Relaxed crystal structures

NaCu4Sb2 (C2/m), no spin, relaxed in r2SCAN:
{"group": "C2/m", "cell": {"a": 8.005, "b": 3.835, "c": 8.626, "beta": 95.55}, "sites": [["Na", "2a", 0, 0, 0], ["Cu", "4i", 0.1396, 0, 0.4477], ["Cu", "4i", 0.4309, 0, 0.3611], ["Sb", "4i", 0.2756, 0, 0.7491]]}

KCu4Se2 (R-3m), relaxed in r2SCAN:
{"group": "R-3m", "cell": {"a": 4.079, "c": 26.8}, "sites": [["K", "3a", 0, 0, 0], ["Cu", "6c", 0, 0, 0.1629], ["Cu", "6c", 0, 0, 0.4523], ["Se", "6c", 0, 0, 0.251]]}
